Relaxed surfaces of MgPo (F-43m)

Miller indices refer to the conventional cell with roughly a = 6.6 Å. A slab's termination, or an adsorbate's site, needn't be the most stable one. Unless it was free, the lattice is the bulk crystal's, which may come from another functional.

A (110) slab (7 Mg and 7 Po atoms), relaxed in r2SCAN+rVV10:
14
Lattice="4.6852 0 0 0 6.6259 0 0 0 28.3757" pbc="T T F"
Po 2.343 1.753 6.93
Mg 0 0.425 7.748
Mg 2.343 3.196 9.383
Po 0 4.866 9.541
Po 2.343 1.59 11.807
Mg 0 6.539 11.874
Mg 2.343 3.208 14.188
Po 0 4.866 14.188
Mg 0 6.539 16.501
Po 2.343 1.59 16.569
Po 0 4.866 18.835
Mg 2.343 3.196 18.992
Mg 0 0.425 20.628
Po 2.343 1.753 21.445

A (331) slab (10 Mg and 10 Po atoms), relaxed in r2SCAN+rVV10 with the first 8 atoms held:
20
Lattice="4.6852 0 0 2.3426 10.2112 0 0 0 28.3809" pbc="T T F"
Po 2.343 2.687 11.72
Mg 4.685 1.075 12.1
Po 4.685 6.449 13.24
Mg 2.343 4.837 13.62
Po 0 0 14.76
Mg 4.685 8.599 15.14
Po 2.343 3.762 16.281
Mg 4.685 2.15 16.661
Po 2.342 1.645 7.045
Mg 4.685 0.584 8.114
Po 4.685 5.397 8.457
Mg 2.342 3.847 8.899
Mg 4.685 7.357 10.4
Po 2.342 9.04 10.378
Po 4.684 7.403 17.784
Mg 2.342 5.818 18.271
Mg 4.684 9.908 18.9
Po 4.684 1.123 19.491
Mg 4.684 3.769 20.527
Po 2.342 5.172 21.074

A (100) slab (10 Mg and 10 Po atoms), relaxed in r2SCAN+rVV10:
20
Lattice="6.6259 0 0 0 6.6259 0 0 0 30.8848" pbc="T T F"
Po 1.812 1.797 8.78
Po 4.814 4.829 8.78
Mg 0 0 9.776
Mg 3.313 0 10.394
Mg 0 3.313 10.361
Po 5.046 1.6 12.133
Po 1.58 5.026 12.133
Mg 3.313 3.313 13.678
Mg 0 0 13.898
Po 1.743 1.656 15.442
Po 4.883 4.969 15.442
Mg 0 3.313 16.986
Mg 3.313 0 17.206
Po 5.046 1.713 18.752
Po 1.58 4.913 18.752
Mg 0 0 20.524
Mg 3.313 3.313 20.491
Mg 0 3.313 21.109
Po 1.812 1.516 22.105
Po 4.814 5.11 22.105

A (211) slab (24 Mg and 24 Po atoms), relaxed in r2SCAN+rVV10 with the first 20 atoms held:
48
Lattice="9.3705 0 0 0 11.4764 0 0 0 30.5501" pbc="T T F"
Mg 2.343 0 12.57
Mg 7.028 0 12.57
Po 2.343 8.607 12.57
Po 7.028 8.607 12.57
Po 0 4.782 13.923
Po 4.685 4.782 13.923
Mg 0 7.651 13.923
Mg 4.685 7.651 13.923
Po 2.343 0.956 15.275
Po 7.028 0.956 15.275
Mg 2.343 3.825 15.275
Mg 7.028 3.825 15.275
Mg 0 0 16.628
Mg 4.685 0 16.628
Po 0 8.607 16.628
Po 4.685 8.607 16.628
Po 2.343 4.782 17.98
Po 7.028 4.782 17.98
Mg 2.343 7.651 17.98
Mg 7.028 7.651 17.98
Po 7.028 0.744 7.084
Po 0.06 8.238 8.299
Po 4.625 8.238 8.299
Mg 5.147 10.881 8.705
Mg 8.908 10.881 8.705
Mg 7.028 2.161 9.446
Po 2.343 4.623 9.544
Mg 7.028 7.769 9.744
Po 7.028 4.859 9.948
Mg 2.343 7.482 9.862
Po 4.708 1.016 11.115
Po 9.347 1.016 11.115
Mg 0.145 4.07 11.167
Mg 4.541 4.07 11.167
Po 0.107 0.979 19.314
Po 4.578 0.979 19.314
Mg 4.703 3.883 19.44
Mg 9.353 3.883 19.44
Mg 7.028 11.377 20.114
Po 2.343 8.684 20.666
Po 7.028 8.602 20.759
Mg 2.343 0.133 21.043
Mg 0.083 7.177 21.396
Mg 4.602 7.177 21.396
Po 4.91 4.572 22.186
Po 9.146 4.572 22.186
Mg 2.343 3.427 22.678
Po 2.343 0.862 23.639
